Relaxed structures: Pcca BiGaO3(001) on P42/nmc ZrO2(100)

2 cells of BiGaO3(001) on 3 of ZrO2(100), with [010] along [001]; the film is strained by +1.1% and −0.4% in the plane and −0.4% along its normal. The learned potential PET-MAD placed the film on the substrate, for up to three pairs of terminations. DFT then relaxed up to 6 Å on each side of the interface, with the rest of the substrate held and the rest of the film rigid, and the same atoms of each slab alone.

The interface (16 Bi, 16 Ga, 114 O and 33 Zr atoms), relaxed in r2SCAN+rVV10:
179
Lattice="0 5.2012 0 -10.7875 0 0 0 0 53.76" pbc="T T F"
O -8.991 0.977 7.276
O -5.395 0.977 7.276
O -1.799 0.977 7.276
O -8.99 3.428 7.331
O -5.395 3.428 7.331
O -1.799 3.428 7.331
Zr -7.192 2.107 7.615
Zr -3.596 2.107 7.615
Zr 0 2.107 7.615
Zr -8.989 4.759 8.881
Zr -5.393 4.759 8.881
Zr -1.797 4.759 8.881
O -10.786 0.749 9.135
O -7.19 0.749 9.135
O -3.594 0.749 9.135
O -7.193 3.389 9.168
O -3.597 3.389 9.168
O -0.001 3.389 9.168
O -8.992 4.185 10.945
O -5.396 4.185 10.945
O -1.8 4.185 10.945
O -8.989 1.598 11.099
O -5.393 1.598 11.099
O -1.797 1.598 11.099
Zr -10.785 2.546 11.102
Zr -7.189 2.546 11.102
Zr -3.593 2.546 11.102
Zr -8.99 0 12.787
Zr -5.394 0 12.787
Zr -1.798 0 12.787
O -7.192 1.041 12.787
O -3.596 1.041 12.787
O 0 1.041 12.787
O -7.192 3.642 12.787
O -3.596 3.642 12.787
O 0 3.642 12.787
O -8.99 1.559 14.585
O -5.394 1.559 14.585
O -1.798 1.559 14.585
Zr -7.192 2.601 14.585
Zr -3.596 2.601 14.585
Zr 0 2.601 14.585
O -8.99 4.16 14.585
O -5.394 4.16 14.585
O -1.798 4.16 14.585
Zr -8.99 0 16.383
Zr -5.394 0 16.383
Zr -1.798 0 16.383
O -7.192 1.041 16.383
O -3.596 1.041 16.383
O 0 1.041 16.383
O -7.192 3.642 16.383
O -3.596 3.642 16.383
O 0 3.642 16.383
O -8.99 1.559 18.181
O -5.394 1.559 18.181
O -1.798 1.559 18.181
Zr -7.192 2.601 18.181
Zr -3.596 2.601 18.181
Zr 0 2.601 18.181
O -8.99 4.16 18.181
O -5.394 4.16 18.181
O -1.798 4.16 18.181
Zr -8.99 0 19.979
Zr -5.394 0 19.979
Zr -1.798 0 19.979
O -7.192 1.041 19.979
O -3.596 1.041 19.979
O 0 1.041 19.979
O -7.192 3.642 19.979
O -3.596 3.642 19.979
O 0 3.642 19.979
O -8.977 1.568 21.693
O -5.391 1.605 21.695
Zr -10.773 2.537 21.674
Zr -7.187 2.552 21.697
Zr -3.591 2.592 21.736
O -1.809 1.581 21.77
O -8.996 4.162 21.778
O -5.327 4.184 21.833
O -1.868 4.208 21.791
O -10.76 0.923 23.516
O -7.197 3.518 23.543
O -0.067 3.546 23.472
O -7.204 0.877 23.61
O -3.662 0.853 23.614
O -3.472 3.51 23.718
Zr -8.991 4.941 23.744
Zr -1.778 5.037 23.749
Zr -5.435 4.903 23.814
Zr -10.736 2.341 25.074
Zr -3.786 2.233 25.248
Zr -7.266 2.299 25.206
O -1.811 1.345 25.325
O -9.028 3.647 25.282
O -5.488 3.618 25.413
O -9.063 1.143 25.454
O -5.455 1.092 25.505
O -1.247 3.967 25.608
O -3.191 2.887 27.138
O -7.471 2.585 27.274
Bi -1.646 4.351 27.73
Bi -6.711 4.455 28.188
Ga -8.928 2.223 28.342
O -10.475 3.223 28.524
O -3.765 0.348 28.743
O -8.817 0.446 28.723
Ga -3.818 2.149 28.674
O -5.26 3.137 29.237
O -2.472 3.063 29.651
O -7.905 3.175 29.712
O -0.888 0.435 30.013
O -6.214 0.368 30.259
Bi -9.814 4.645 30.322
Bi -4.29 4.608 30.608
Ga -1.58 1.92 30.798
Ga -6.999 1.954 30.817
O -8.522 1.292 31.745
O -3.11 1.338 31.758
O -0.376 2.773 31.892
O -5.803 2.779 31.965
Ga -9.784 2.012 32.92
Ga -4.39 2.012 32.92
Bi -7.089 4.614 33.182
Bi -1.695 4.614 33.182
O -10.616 0.615 33.799
O -5.222 0.615 33.799
O -8.955 3.413 33.797
O -3.561 3.413 33.797
O -7.918 0.615 34.806
O -2.524 0.615 34.806
O -6.257 3.413 34.808
O -0.863 3.413 34.808
Bi -9.786 4.614 35.424
Bi -4.392 4.614 35.424
Ga -7.087 2.013 35.685
Ga -1.694 2.013 35.685
O -5.736 1.291 36.76
O -0.342 1.291 36.76
O -8.438 2.736 36.763
O -3.044 2.736 36.763
Ga -9.784 2.011 37.841
Ga -4.39 2.011 37.841
Bi -7.09 4.614 38.097
Bi -1.696 4.614 38.097
O -8.958 0.602 38.71
O -3.564 0.602 38.71
O -10.612 3.42 38.711
O -5.218 3.42 38.711
O -6.259 0.604 39.728
O -0.865 0.604 39.728
O -7.916 3.42 39.727
O -2.522 3.42 39.727
Bi -9.786 4.61 40.343
Bi -4.392 4.61 40.343
Ga -7.086 2.012 40.597
Ga -1.693 2.012 40.597
O -8.45 1.26 41.64
O -3.056 1.26 41.64
O -5.769 2.712 41.71
O -0.375 2.712 41.71
Ga -9.68 2.127 42.717
Ga -4.286 2.127 42.717
Bi -7.099 4.678 43.054
Bi -1.706 4.678 43.054
O -8.998 3.707 43.363
O -3.604 3.707 43.363
O -10.581 0.943 43.846
O -5.187 0.943 43.846
O -7.895 0.92 44.548
O -2.501 0.92 44.548
O -6.268 3.664 44.815
O -0.875 3.664 44.815
Ga -6.403 1.866 45.123
Ga -1.01 1.866 45.123
Bi -9.704 4.894 45.471
Bi -4.31 4.894 45.471
O -5.432 1.162 46.472
O -0.039 1.162 46.472

The strained slab of Pcca BiGaO3(001) alone (16 Bi, 16 Ga and 48 O atoms), relaxed in r2SCAN+rVV10:
80
Lattice="0 5.2012 0 -10.7875 0 0 0 0 33.6" pbc="T T F"
O -8.107 2.836 7.103
O -2.713 2.836 7.103
Bi -7.001 4.321 8.096
Bi -1.608 4.321 8.096
Ga -9.089 2.147 8.449
Ga -3.696 2.147 8.449
O -8.95 0.346 8.751
O -3.556 0.345 8.751
O -10.585 3.095 9.008
O -5.191 3.095 9.008
O -7.881 3.07 9.725
O -2.487 3.07 9.725
O -6.29 0.311 10.186
O -0.896 0.311 10.186
Bi -9.794 4.536 10.509
Bi -4.4 4.536 10.509
Ga -6.978 1.881 10.849
Ga -1.584 1.881 10.849
O -8.461 1.294 11.846
O -3.067 1.294 11.846
O -5.738 2.747 11.912
O -0.345 2.747 11.912
Ga -9.774 1.996 12.961
Ga -4.381 1.996 12.961
Bi -7.08 4.597 13.223
Bi -1.686 4.597 13.223
O -10.607 0.599 13.84
O -5.213 0.599 13.84
O -8.945 3.396 13.838
O -3.552 3.396 13.838
O -7.909 0.599 14.847
O -2.515 0.599 14.847
O -6.247 3.397 14.85
O -0.854 3.397 14.85
Bi -9.776 4.598 15.465
Bi -4.383 4.598 15.465
Ga -7.078 1.997 15.727
Ga -1.684 1.997 15.727
O -5.726 1.274 16.801
O -0.332 1.274 16.801
O -8.428 2.72 16.804
O -3.034 2.72 16.804
Ga -9.774 1.995 17.882
Ga -4.381 1.995 17.882
Bi -7.08 4.597 18.138
Bi -1.687 4.597 18.138
O -8.949 0.585 18.752
O -3.555 0.585 18.752
O -10.602 3.404 18.752
O -5.209 3.404 18.752
O -6.25 0.587 19.769
O -0.856 0.587 19.769
O -7.906 3.403 19.768
O -2.513 3.403 19.768
Bi -9.777 4.594 20.384
Bi -4.383 4.594 20.384
Ga -7.077 1.996 20.638
Ga -1.683 1.996 20.638
O -8.44 1.243 21.681
O -3.047 1.243 21.681
O -5.759 2.695 21.752
O -0.365 2.695 21.752
Ga -9.671 2.11 22.758
Ga -4.277 2.11 22.758
Bi -7.09 4.662 23.095
Bi -1.696 4.662 23.095
O -8.988 3.69 23.404
O -3.595 3.69 23.404
O -10.572 0.926 23.887
O -5.178 0.926 23.887
O -7.886 0.904 24.589
O -2.492 0.904 24.589
O -6.259 3.647 24.856
O -0.865 3.647 24.856
Ga -6.394 1.849 25.164
Ga -1 1.849 25.164
Bi -9.694 4.878 25.512
Bi -4.301 4.878 25.512
O -5.423 1.145 26.514
O -0.029 1.145 26.514
